Relaxed structures from a DFT study of these cases:
- (cyclopentadienyl)tris(dimethylamido)hafnium adsorbed on a full inhibitor layer of trimethoxy(phenyl)silane (bound by SiPh(OMe)3 + H* → SiC8H11O2* + CH4O; 2.1 per nm²) on amorphous SiO2 with 4.1 OH per nm²
- the reaction O-H* + HfCp(NMe2)3 → O-Hf(C5H5)(NMe2)2* + HNMe2 (HfCp(NMe2)3 = (cyclopentadienyl)tris(dimethylamido)hafnium) at a full inhibitor layer of trimethoxy(phenyl)silane (bound by SiPh(OMe)3 + H* → SiC8H11O2* + CH4O; 2.1 per nm²) on amorphous SiO2 with 4.1 OH per nm²
- the reaction O-[C8H11O2Si]* + HfCp(NMe2)3 → O-Hf(C5H5)(NMe2)2* + [C8H11O2Si]NMe2 (HfCp(NMe2)3 = (cyclopentadienyl)tris(dimethylamido)hafnium) at a full inhibitor layer of trimethoxy(phenyl)silane (bound by SiPh(OMe)3 + H* → SiC8H11O2* + CH4O; 2.1 per nm²) on amorphous SiO2 with 4.1 OH per nm²
- (cyclopentadienyl)tris(dimethylamido)hafnium adsorbed on a full inhibitor layer of trimethoxy(phenyl)silane (bound by SiPh(OMe)3 + H* → SiC8H11O2* + CH4O; 2.1 per nm²), less one molecule per cell, on amorphous SiO2 with 4.1 OH per nm²
- the reaction O-H* + HfCp(NMe2)3 → O-Hf(C5H5)(NMe2)2* + HNMe2 (HfCp(NMe2)3 = (cyclopentadienyl)tris(dimethylamido)hafnium) at a full inhibitor layer of trimethoxy(phenyl)silane (bound by SiPh(OMe)3 + H* → SiC8H11O2* + CH4O; 2.1 per nm²), less one molecule per cell, on amorphous SiO2 with 4.1 OH per nm²
- the reaction O-[C8H11O2Si]* + HfCp(NMe2)3 → O-Hf(C5H5)(NMe2)2* + [C8H11O2Si]NMe2 (HfCp(NMe2)3 = (cyclopentadienyl)tris(dimethylamido)hafnium) at a full inhibitor layer of trimethoxy(phenyl)silane (bound by SiPh(OMe)3 + H* → SiC8H11O2* + CH4O; 2.1 per nm²), less one molecule per cell, on amorphous SiO2 with 4.1 OH per nm²

They can include metastable forms and reference structures, such as a clean host or a free molecule. Learned potentials proposed many of the starting structures, and made any amorphous part.

A slab (C27H55HfN3O64Si31), relaxed in r2SCAN+rVV10 with the first 34 atoms held:
181
Lattice="12.0481 0 0 -0.1842 12.0409 0 0 0 30" pbc="T T F"
H 6.495 8.504 6
H 1.397 2.37 6.221
H 5.891 4.253 6.189
H 11.44 11.547 6.236
O 0.269 11.591 6.618
O 0.771 2.226 6.933
O 8.161 3.645 7.092
H 10.633 4.226 7.212
Si 6.606 3.958 7.436
Si 6.571 8.685 7.449
Si 0.771 0.764 7.654
O 7.192 10.182 7.744
H 2.94 4.14 7.884
Si 9.444 3.98 8.027
O 5.941 2.668 8.148
O 7.549 7.546 8.092
O 5.076 8.57 8.086
O 2.237 0.405 8.21
O 6.488 5.182 8.481
O 9.145 0.083 8.704
O 11.695 0.874 8.784
O 9.067 5.368 8.81
O 3.884 10.753 8.875
O 9.703 2.679 8.951
Si 7.654 6.183 8.968
Si 7.948 10.878 9.001
Si 3.326 0.06 9.346
Si 10.2 1.178 9.301
Si 4.285 9.267 9.312
O 8.806 9.659 9.647
O 2.968 8.441 9.835
O 6.863 11.426 10.101
O 5.329 9.28 10.562
O 2.308 11.819 10.685
Si 3.008 4.292 9.334
O 3.044 5.888 9.469
O 4.482 1.154 9.662
Si 5.373 2.509 9.673
O 4.366 3.721 10.002
O 1.77 3.629 10.155
O 7.293 6.47 10.509
Si 2.848 7.024 10.568
O 6.547 2.631 10.808
O 10.339 1.073 10.907
O 1.389 6.799 11.239
Si 9.167 9.474 11.221
O 10.645 10.033 11.437
O 11.729 3.192 11.636
O 4.109 7.046 11.602
Si 1.285 3.32 11.674
Si 7.08 11.492 11.705
O 8.994 7.961 11.75
O 9.078 3.121 11.862
Si 4.97 8.402 11.922
O 7.974 0.842 12.024
Si 10.467 2.255 12.026
Si 7.623 2.412 12.014
Si 7.656 7.063 11.957
Si 1.987 0.336 12.106
O 8.114 10.326 12.116
O 2.028 1.968 12.213
O 0.27 11.94 12.243
O 6.396 7.936 12.528
O 1.638 4.605 12.636
Si 1.097 6.145 12.696
Si 11.467 10.647 12.68
O 5.814 11.408 12.713
O 4.004 9.295 12.857
O 7.953 5.87 12.991
O 0.493 9.466 12.994
O 11.609 6.211 13.222
O 2.676 11.645 13.257
O 10.762 1.69 13.51
O 7.083 2.702 13.519
H 3.786 5.35 13.523
H 5.51 4.971 13.65
O 1.861 7.172 13.713
Si 3.332 10.317 13.92
O 10.46 11.132 13.851
C 4.571 5.047 14.205
Si 1.13 8.568 14.175
H 7.786 10.143 14.275
Si 5.889 11.322 14.368
Si 8.507 5.71 14.504
Si 10.352 0.539 14.619
H 4.329 4.064 14.623
O 9.304 4.321 14.707
Si 11.184 6.723 14.729
O 8.746 0.843 14.767
Si 7.439 1.787 14.845
H 0.136 3.353 14.814
O 9.587 6.905 14.771
O 2.267 9.496 14.832
O 6.992 10.241 14.811
O 4.471 10.809 14.929
O 6.208 0.754 15.008
O 11.916 8.137 15.083
O 4.658 6.035 15.24
H 1.821 3.71 15.267
H 8.962 3.781 15.442
H 1.14 2.078 15.515
C 0.926 3.144 15.536
O 7.306 5.856 15.556
H 9.44 9.239 15.656
O 11.751 5.694 15.811
H 1.702 11.91 15.797
O 11.049 0.526 16.043
H 4.798 8.652 16.049
O 7.602 2.74 16.14
H 8.924 10.832 16.237
Si 5.877 5.944 16.304
H 6.882 3.336 16.45
C 9.28 9.854 16.551
O 0.507 3.48 16.866
C 1.691 11.801 16.87
C 5.229 8.578 17.039
H 3.758 4.137 17.097
O 5.82 4.49 17.101
H 2.164 6.663 17.073
H 8.454 9.388 17.115
Si 11.828 4.898 17.209
H 1.569 9.589 17.153
H 10.97 7.919 17.304
H 9.229 6.253 17.449
N 10.464 9.968 17.366
C 5.789 7.367 17.461
H 4.765 10.612 17.529
H 8.955 0.978 17.645
H 1.925 1.868 17.592
C 1.606 10.577 17.581
H 10.988 2.288 17.695
C 1.9 0.813 17.808
C 4.621 4.062 17.764
O 10.342 4.507 17.753
C 5.218 9.69 17.872
Hf 11.455 11.662 17.935
C 10.743 8.714 18.027
H 4.756 3.023 18.061
H 8.371 4.859 18.132
C 9.313 5.41 18.139
C 1.833 6.635 18.109
C 9.294 1.532 18.521
N 10.757 1.689 18.485
H 8.803 2.508 18.511
C 0.716 5.868 18.473
H 4.436 4.677 18.648
H 9.877 8.376 18.62
C 6.335 7.297 18.749
H 11.596 8.791 18.704
H 3.38 7.973 18.761
C 1.569 10.88 18.96
C 1.814 0.245 19.097
H 9.494 5.804 19.143
H 6.76 6.364 19.108
C 2.526 7.378 19.057
C 5.769 9.603 19.146
H 8.902 10.549 19.186
H 9.02 0.992 19.425
H 0.208 2.668 19.586
C 6.326 8.405 19.586
C 11.223 2.345 19.712
C 0.322 5.873 19.816
H 1.488 10.158 19.757
H 5.766 10.469 19.798
H 10.604 3.218 19.939
N 10.791 11.186 19.901
H 1.806 0.799 20.024
H 11.511 5.289 20.127
C 9.457 10.656 20.118
C 2.114 7.37 20.386
H 11.163 1.637 20.536
H 6.756 8.34 20.579
H 9.494 9.666 20.605
C 1.012 6.615 20.767
H 8.864 11.3 20.793
H 2.656 7.955 21.121
C 11.427 11.239 21.199
H 0.372 11.678 21.164
H 11.523 10.229 21.637
H 0.685 6.609 21.801
H 10.836 11.825 21.926

A slab (C25H48HfN2O64Si31), relaxed in r2SCAN+rVV10 with the first 34 atoms held:
171
Lattice="12.0481 0 0 -0.1842 12.0409 0 0 0 30" pbc="T T F"
H 6.495 8.504 6
H 1.397 2.37 6.221
H 5.891 4.253 6.189
H 11.44 11.547 6.236
O 0.269 11.591 6.618
O 0.771 2.226 6.933
O 8.161 3.645 7.092
H 10.633 4.226 7.212
Si 6.606 3.958 7.436
Si 6.571 8.685 7.449
Si 0.771 0.764 7.654
O 7.192 10.182 7.744
H 2.94 4.14 7.884
Si 9.444 3.98 8.027
O 5.941 2.668 8.148
O 7.549 7.546 8.092
O 5.076 8.57 8.086
O 2.237 0.405 8.21
O 6.488 5.182 8.481
O 9.145 0.083 8.704
O 11.695 0.874 8.784
O 9.067 5.368 8.81
O 3.884 10.753 8.875
O 9.703 2.679 8.951
Si 7.654 6.183 8.968
Si 7.948 10.878 9.001
Si 3.326 0.06 9.346
Si 10.2 1.178 9.301
Si 4.285 9.267 9.312
O 8.806 9.659 9.647
O 2.968 8.441 9.835
O 6.863 11.426 10.101
O 5.329 9.28 10.562
O 2.308 11.819 10.685
Si 3.012 4.294 9.331
O 3.042 5.89 9.465
O 4.478 1.157 9.66
Si 5.37 2.509 9.673
O 4.371 3.728 9.998
O 1.779 3.622 10.148
O 7.31 6.457 10.52
Si 2.855 7.023 10.566
O 6.53 2.624 10.819
O 10.334 1.082 10.903
O 1.396 6.807 11.239
Si 9.176 9.47 11.216
O 10.664 10.009 11.426
O 11.713 3.235 11.581
O 4.119 7.041 11.596
Si 1.273 3.325 11.661
Si 7.086 11.493 11.706
O 9.048 3.144 11.824
O 9.002 7.962 11.753
Si 4.975 8.399 11.922
O 7.966 0.849 12.039
Si 10.448 2.305 11.973
Si 7.605 2.419 12.029
Si 7.67 7.059 11.968
Si 1.983 0.322 12.112
O 8.132 10.333 12.109
O 1.985 1.957 12.21
O 0.278 11.892 12.268
O 6.403 7.931 12.526
O 1.63 4.607 12.627
Si 1.107 6.154 12.694
Si 11.444 10.622 12.696
O 5.827 11.376 12.716
O 4 9.281 12.863
O 7.991 5.893 13.027
O 0.405 9.424 13.111
O 11.621 6.237 13.221
O 2.688 11.636 13.258
O 10.762 1.738 13.447
O 7.085 2.727 13.535
H 5.428 5.147 13.499
H 3.668 5.197 13.7
O 1.884 7.173 13.713
O 10.382 11.152 13.804
Si 3.343 10.308 13.929
C 4.61 5.058 14.217
Si 1.136 8.536 14.244
H 7.814 10.174 14.263
Si 5.91 11.327 14.373
Si 10.335 0.588 14.521
Si 8.539 5.679 14.535
O 9.295 4.252 14.625
H 0.521 2.868 14.72
H 4.635 4.053 14.653
O 8.762 0.898 14.782
Si 11.244 6.63 14.775
O 7.047 10.281 14.836
Si 7.439 1.828 14.88
O 9.649 6.834 14.883
O 2.275 9.499 14.857
O 4.493 10.797 14.93
O 6.218 0.766 14.985
O 4.709 6.066 15.231
O -0.052 8.018 15.214
H 1.962 3.74 15.298
C 1.24 2.954 15.536
H 9.39 3.898 15.523
H 1.764 2.004 15.642
O 7.349 5.83 15.597
O 11.845 5.49 15.727
O 11.168 0.583 15.874
H 9.236 9.389 16.008
H 4.672 8.623 16.13
O 7.552 2.709 16.215
Si 5.907 5.957 16.319
H 2.09 11.872 16.254
H 6.851 3.326 16.51
H 8.921 11.023 16.626
O 0.571 3.225 16.767
C 9.193 10.001 16.918
O 5.804 4.52 17.134
Si 11.84 4.61 17.089
H 1.89 6.667 17.051
C 5.16 8.566 17.095
H 3.742 4.182 17.152
H 10.608 7.881 17.342
C 1.748 11.714 17.265
H 1.508 9.506 17.363
O 10.307 4.208 17.472
C 5.811 7.386 17.47
H 8.362 9.625 17.532
H 9.196 5.976 17.571
N 10.461 9.956 17.637
H 4.615 10.569 17.633
Hf 11.317 11.777 17.682
C 4.607 4.133 17.819
C 5.129 9.667 17.943
C 1.448 10.466 17.852
H 1.792 1.747 18.083
C 9.359 5.047 18.125
C 1.658 6.474 18.095
C 10.693 8.626 18.143
C 1.691 0.683 18.234
H 4.739 3.108 18.164
H 8.419 4.497 18.175
C 0.658 5.549 18.429
H 11.681 8.525 18.585
H 4.428 4.789 18.675
C 6.425 7.333 18.729
H 3.13 7.87 18.803
H 9.942 8.363 18.905
N 10.25 0.666 19
H 6.928 6.425 19.049
H 9.688 5.3 19.136
C 2.361 7.158 19.08
H 11.487 2.356 19.184
C 5.748 9.598 19.186
C 1.024 10.699 19.182
H 8.61 11.196 19.156
C 1.251 0.049 19.42
H 8.182 0.799 19.402
H 9.785 2.654 19.528
C 9.037 0.129 19.58
C 10.593 1.918 19.635
C 6.396 8.431 19.58
C 0.396 5.324 19.787
H 5.728 10.456 19.849
H 0.711 9.947 19.891
H 11.688 4.602 20.08
H 0.971 0.545 20.337
C 2.073 6.929 20.422
H 6.879 8.379 20.549
H 9.132 0.006 20.671
H 10.783 1.788 20.715
C 1.092 6.01 20.775
H 2.618 7.468 21.189
H 0.87 5.826 21.82

A slab (C16H32O64Si31), relaxed in r2SCAN+rVV10 with the first 34 atoms held:
143
Lattice="12.0481 0 0 -0.1842 12.0409 0 0 0 30" pbc="T T F"
H 6.495 8.504 6
H 1.397 2.37 6.221
H 5.891 4.253 6.189
H 11.44 11.547 6.235
O 0.269 11.591 6.618
O 0.771 2.226 6.933
O 8.161 3.645 7.092
H 10.633 4.226 7.212
Si 6.606 3.958 7.436
Si 6.571 8.685 7.449
Si 0.771 0.764 7.654
O 7.192 10.182 7.744
H 2.94 4.14 7.884
Si 9.444 3.98 8.027
O 5.941 2.668 8.148
O 7.549 7.546 8.092
O 5.076 8.57 8.086
O 2.237 0.405 8.21
O 6.488 5.182 8.481
O 9.145 0.083 8.704
O 11.695 0.874 8.784
O 9.067 5.368 8.81
O 3.884 10.753 8.875
O 9.703 2.679 8.951
Si 7.654 6.183 8.968
Si 7.948 10.878 9.001
Si 3.326 0.06 9.346
Si 10.2 1.178 9.301
Si 4.285 9.267 9.312
O 8.806 9.659 9.647
O 2.968 8.441 9.835
O 6.863 11.426 10.101
O 5.329 9.28 10.562
O 2.308 11.819 10.685
Si 2.996 4.289 9.332
O 2.975 5.882 9.493
O 4.471 1.165 9.662
Si 5.36 2.519 9.667
O 4.37 3.746 9.99
O 1.783 3.563 10.13
O 7.316 6.451 10.524
Si 2.835 7.031 10.587
O 6.523 2.639 10.808
O 10.354 1.098 10.9
Si 9.195 9.472 11.213
O 1.397 6.834 11.313
O 10.686 9.999 11.449
O 11.724 3.273 11.582
O 4.126 7.042 11.586
Si 1.29 3.314 11.658
O 9.01 7.964 11.737
Si 7.105 11.489 11.708
O 9.045 3.169 11.795
Si 10.454 2.345 11.942
Si 4.975 8.401 11.921
O 7.972 0.86 12.006
Si 7.61 2.428 11.997
Si 7.672 7.073 11.968
Si 2.003 0.302 12.127
O 8.169 10.351 12.107
O 1.968 1.933 12.216
O 0.32 11.821 12.33
O 6.408 7.952 12.518
O 1.723 4.591 12.589
Si 11.458 10.568 12.745
Si 1.187 6.122 12.763
O 5.874 11.352 12.751
O 3.997 9.276 12.863
H 4.73 5.241 13.131
O 7.99 5.944 13.063
O 0.34 9.329 13.208
O 2.749 11.644 13.259
O 10.74 1.758 13.408
O 11.738 6.107 13.394
O 7.096 2.715 13.512
O 1.965 7.164 13.759
O 10.405 11.145 13.847
Si 3.367 10.306 13.944
C 4.531 4.905 14.149
H 3.492 4.587 14.224
Si 1.173 8.492 14.316
H 5.183 4.055 14.369
H 7.924 10.24 14.434
Si 5.945 11.294 14.408
Si 10.324 0.602 14.462
Si 8.559 5.781 14.572
O 8.749 0.862 14.737
O 9.264 4.34 14.746
Si 7.432 1.794 14.837
Si 11.297 6.567 14.913
O 9.72 6.889 14.861
O 2.279 9.526 14.871
O 7.094 10.289 14.918
O 4.532 10.749 14.95
O 6.207 0.758 14.995
H 2.913 2.374 14.999
O 4.741 5.99 15.056
H 1.431 1.427 15.282
H 8.855 3.771 15.425
O 0.073 7.913 15.353
O 1.253 3.479 15.481
C 2.019 2.283 15.617
O 7.384 6.01 15.646
O 11.195 0.672 15.807
O 11.676 5.455 16.006
O 7.621 2.726 16.14
H 4.027 8.214 16.123
Si 5.87 5.949 16.213
H 11.199 1.519 16.298
H 6.922 3.366 16.442
Si 0.338 4.155 16.637
H 2.324 2.115 16.655
H 3.811 4.114 16.829
O 5.866 4.46 16.949
O 11.26 3.039 17.081
C 4.547 8.274 17.07
C 5.497 7.302 17.396
C 4.655 3.914 17.491
H 1.604 6.696 17.496
H 4.79 2.836 17.588
H 9.675 4.218 17.74
H 3.538 10.069 17.66
C 4.265 9.317 17.943
C 10.241 3.333 18.043
H 9.566 2.482 18.084
C 1.285 4.663 18.143
C 1.789 5.964 18.275
H 4.451 4.35 18.469
C 6.151 7.392 18.631
H 6.893 6.649 18.908
H 10.685 3.507 19.026
H 1.154 2.733 19.098
C 1.539 3.746 19.172
C 4.923 9.393 19.165
C 2.522 6.335 19.396
H 2.916 7.342 19.474
C 5.863 8.427 19.511
H 4.707 10.206 19.848
C 2.265 4.116 20.298
C 2.756 5.413 20.41
H 6.379 8.488 20.463
H 2.447 3.395 21.087
H 3.325 5.704 21.285

A slab (C27H55HfN3O64Si31), relaxed in r2SCAN+rVV10 with the first 34 atoms held:
181
Lattice="12.0481 0 0 -0.1842 12.0409 0 0 0 30" pbc="T T F"
H 6.495 8.504 6
H 1.397 2.37 6.221
H 5.891 4.253 6.189
H 11.44 11.547 6.236
O 0.269 11.591 6.618
O 0.771 2.226 6.933
O 8.161 3.645 7.092
H 10.633 4.226 7.212
Si 6.606 3.958 7.436
Si 6.571 8.685 7.449
Si 0.771 0.764 7.654
O 7.192 10.182 7.744
H 2.94 4.14 7.884
Si 9.444 3.98 8.027
O 5.941 2.668 8.148
O 7.549 7.546 8.092
O 5.076 8.57 8.086
O 2.237 0.405 8.21
O 6.488 5.182 8.481
O 9.145 0.083 8.704
O 11.695 0.874 8.784
O 9.067 5.368 8.81
O 3.884 10.753 8.875
O 9.703 2.679 8.951
Si 7.654 6.183 8.968
Si 7.948 10.878 9.001
Si 3.326 0.06 9.346
Si 10.2 1.178 9.301
Si 4.285 9.267 9.312
O 8.806 9.659 9.647
O 2.968 8.441 9.835
O 6.863 11.426 10.101
O 5.329 9.28 10.562
O 2.308 11.819 10.685
Si 2.993 4.309 9.34
O 2.962 5.899 9.529
O 4.472 1.169 9.666
Si 5.362 2.526 9.671
O 4.368 3.752 9.985
O 1.779 3.603 10.158
O 7.293 6.473 10.51
Si 2.811 7.047 10.629
O 6.529 2.663 10.813
O 10.389 1.112 10.896
Si 9.215 9.465 11.203
O 1.395 6.811 11.403
O 10.73 9.959 11.365
O 4.107 7.074 11.626
Si 1.33 3.344 11.695
O 11.761 3.282 11.666
O 9.007 7.96 11.729
Si 7.139 11.501 11.704
O 9.084 3.174 11.793
O 8.013 0.877 11.941
Si 4.98 8.424 11.932
Si 10.485 2.336 11.963
Si 7.643 2.439 11.978
Si 7.663 7.076 11.954
Si 2.026 0.336 12.12
O 8.211 10.367 12.101
O 2.024 1.963 12.223
O 0.326 11.886 12.274
O 6.414 7.967 12.523
Si 11.542 10.558 12.621
O 1.784 4.592 12.662
O 5.931 11.399 12.781
Si 1.227 6.12 12.887
O 4.04 9.33 12.883
O 7.95 5.898 13.003
O 0.556 9.393 12.991
O 2.772 11.694 13.257
O 10.747 1.699 13.419
O 7.16 2.689 13.513
H 4.332 5.534 13.532
O 11.867 6.019 13.682
O 10.467 11.048 13.739
O 2.03 7.222 13.805
Si 3.396 10.366 13.951
H 5.53 4.399 14.173
Si 1.218 8.588 14.234
Si 10.336 0.472 14.397
C 4.63 4.969 14.414
Si 5.983 11.329 14.436
H 0.328 3.344 14.473
Si 8.648 5.766 14.462
H 7.921 10.2 14.484
O 8.752 0.713 14.636
O 9.487 4.389 14.578
O 9.692 6.994 14.644
H 3.828 4.274 14.68
Si 7.529 1.761 14.823
O 2.3 9.601 14.874
O 7.082 10.267 14.949
O 4.553 10.812 14.969
O 6.265 0.781 15.06
Si 11.248 6.746 15.061
O -0.005 8.18 15.18
H 9.182 3.774 15.264
C 0.774 3.429 15.46
O 4.843 5.884 15.492
H 1.57 2.684 15.565
H 1.189 4.432 15.578
O 7.52 5.845 15.608
O 11.145 0.435 15.78
O 7.898 2.681 16.09
H 2.247 6.601 16.101
H 5.185 8.594 16.21
O 11.79 3.21 16.398
H 10.835 1.009 16.508
H 7.258 3.316 16.501
Si 6.144 5.836 16.452
O 11.389 6.054 16.488
H 10.075 9.494 16.478
H 9.447 7.876 16.841
H 1.064 0.735 16.95
O 6.271 4.378 17.237
C 2.22 6.632 17.178
C 5.566 8.476 17.217
H 4.43 3.404 17.32
H 9.683 4.657 17.308
C 9.883 8.77 17.284
H 2.908 11.514 17.473
C 6.049 7.234 17.641
H 2.11 8.812 17.603
H 2.304 4.482 17.727
H 5.23 10.533 17.708
C 1.659 1.033 17.808
H 9.109 9.21 17.938
O 10.546 1.784 18.015
Si 11.74 2.921 17.971
C 5.216 3.77 17.986
C 2.258 5.515 18.033
C 2.156 7.799 17.974
N 11.077 8.467 18.045
C 2.806 0.308 18.105
C 5.587 9.574 18.067
H 11.694 10.484 18.065
C 9.721 4.594 18.392
Hf -0.026 6.677 18.377
H 5.638 2.925 18.529
H 9.63 11.989 18.529
C 1.26 2.131 18.595
H 9.052 3.799 18.737
H 4.781 4.481 18.692
N 11.127 4.35 18.834
H 9.374 5.545 18.813
C 11.496 9.651 18.76
C 6.533 7.115 18.949
C 10.201 0.841 19.02
C 3.579 0.655 19.205
H 6.912 6.159 19.301
C 2.17 7.4 19.332
H 0.35 9.475 19.348
H 4.472 0.087 19.444
C 2.224 5.987 19.367
C 6.071 9.439 19.364
H 10.715 9.992 19.461
H 11.071 0.561 19.621
H 9.424 1.254 19.67
C 2.058 2.458 19.697
H 9.521 7.681 19.758
C 6.537 8.206 19.809
C 3.202 1.731 20.001
H 6.089 10.294 20.031
H 2.131 8.055 20.189
H 1.793 3.29 20.336
C 11.095 4.049 20.288
H 2.259 5.377 20.256
N 11.394 6.943 20.394
H 10.728 3.034 20.484
H 0.035 4.16 20.725
C 10.05 7.41 20.672
H 10.436 4.756 20.784
H 6.911 8.099 20.82
H 3.8 2.005 20.863
H 9.44 6.651 21.2
H 10.061 8.295 21.329
H 1.031 6.41 21.555
C 0.006 6.757 21.665
H 0.034 7.701 22.236
H 11.531 6.031 22.314

A slab (C17H38HfN2O62Si30), relaxed in r2SCAN+rVV10 with the first 34 atoms held:
150
Lattice="12.0481 0 0 -0.1842 12.0409 0 0 0 30" pbc="T T F"
H 6.495 8.504 6
H 1.397 2.37 6.221
H 5.891 4.253 6.189
H 11.44 11.547 6.235
O 0.269 11.591 6.618
O 0.771 2.226 6.933
O 8.161 3.645 7.092
H 10.633 4.226 7.212
Si 6.606 3.958 7.436
Si 6.571 8.685 7.449
Si 0.771 0.764 7.654
O 7.192 10.182 7.744
H 2.94 4.14 7.884
Si 9.444 3.98 8.027
O 5.941 2.668 8.148
O 7.549 7.546 8.092
O 5.076 8.57 8.086
O 2.237 0.405 8.21
O 6.488 5.182 8.481
O 9.145 0.083 8.704
O 11.695 0.874 8.784
O 9.067 5.368 8.81
O 3.884 10.753 8.875
O 9.703 2.679 8.951
Si 7.654 6.183 8.968
Si 7.948 10.878 9.001
Si 3.326 0.06 9.346
Si 10.2 1.178 9.301
Si 4.285 9.267 9.312
O 8.806 9.659 9.647
O 2.968 8.441 9.835
O 6.863 11.426 10.101
O 5.329 9.28 10.562
O 2.308 11.819 10.685
Si 3.008 4.3 9.332
O 3.002 5.894 9.478
O 4.47 1.166 9.661
Si 5.362 2.518 9.667
O 4.378 3.748 9.99
O 1.797 3.601 10.155
O 7.299 6.462 10.515
Si 2.843 7.028 10.587
O 6.524 2.631 10.807
O 10.352 1.101 10.899
Si 9.191 9.473 11.217
O 1.41 6.796 11.314
O 10.671 10.014 11.477
O 11.73 3.278 11.564
O 4.129 7.042 11.59
Si 1.296 3.321 11.672
O 9.004 7.962 11.729
Si 7.101 11.487 11.708
O 9.041 3.172 11.784
Si 10.455 2.358 11.926
Si 4.972 8.406 11.924
O 7.977 0.854 12.006
Si 7.612 2.422 11.994
Si 7.66 7.079 11.957
Si 2.007 0.304 12.128
O 8.165 10.348 12.114
O 1.976 1.937 12.22
O 0.314 11.845 12.308
O 6.407 7.967 12.519
O 1.7 4.574 12.654
O 5.868 11.346 12.747
Si 1.167 6.118 12.777
Si 11.476 10.586 12.751
O 3.988 9.274 12.865
O 7.96 5.931 13.033
O 0.38 9.354 13.181
O 2.735 11.631 13.265
O 10.745 1.785 13.398
H 4.062 5.317 13.381
O 11.713 6.129 13.377
O 7.098 2.699 13.51
H 5.653 4.684 13.817
O 1.953 7.159 13.769
O 10.471 11.174 13.9
Si 3.359 10.297 13.955
C 4.66 4.929 14.199
Si 1.162 8.495 14.312
H 7.894 10.168 14.371
Si 5.945 11.274 14.404
Si 10.346 0.639 14.461
Si 8.528 5.816 14.548
H 4.195 4.021 14.594
O 8.771 0.857 14.738
O 9.212 4.368 14.732
Si 7.441 1.777 14.83
O 9.676 6.941 14.792
Si 11.251 6.58 14.905
O 2.279 9.509 14.886
O 7.097 10.266 14.901
O 6.227 0.732 14.996
O 4.532 10.735 14.953
O 4.723 5.934 15.214
O 0.029 7.947 15.32
H 8.832 3.812 15.433
O 7.349 6.081 15.609
O 11.224 0.81 15.814
H 1.85 3.442 15.772
O 11.583 5.47 15.991
O 7.635 2.701 16.134
H 11.158 1.662 16.256
Si 5.905 5.953 16.321
H 6.959 3.365 16.434
H 3.867 8.073 16.374
H 2.785 5.795 16.63
C 1.959 3.737 16.806
O 6.065 4.494 17.089
C 2.432 4.993 17.262
C 4.47 8.187 17.268
C 5.535 7.309 17.502
H 1.354 7.673 17.73
H 8.699 3.84 17.831
H 1.174 1.976 17.909
C 1.583 2.976 17.931
Hf 0.048 5.054 17.859
H 9.467 5.433 17.853
H 3.371 9.899 17.945
H 4.535 3.405 17.97
H 0.068 8.793 18.158
C 4.191 9.221 18.152
C 5.423 3.969 18.252
C 9.364 4.489 18.407
C 0.644 7.932 18.521
N 10.66 3.859 18.633
C 6.316 7.497 18.65
H 6.136 3.31 18.749
C 2.363 4.999 18.679
H 9.895 1.894 18.755
H 7.159 6.84 18.846
N 11.829 6.811 18.845
H 5.138 4.775 18.928
C 1.826 3.757 19.092
C 10.509 2.603 19.329
H 2.654 5.818 19.321
C 4.971 9.387 19.291
H 8.864 4.729 19.359
H 1.228 8.256 19.396
H 11.479 2.142 19.513
C 6.036 8.526 19.538
H 10.259 7.967 19.653
C 10.934 7.143 19.929
H 4.757 10.194 19.982
H 1.632 3.459 20.112
H 10.325 6.283 20.21
H 10.012 2.745 20.299
H 6.652 8.663 20.42
H 11.489 7.466 20.823
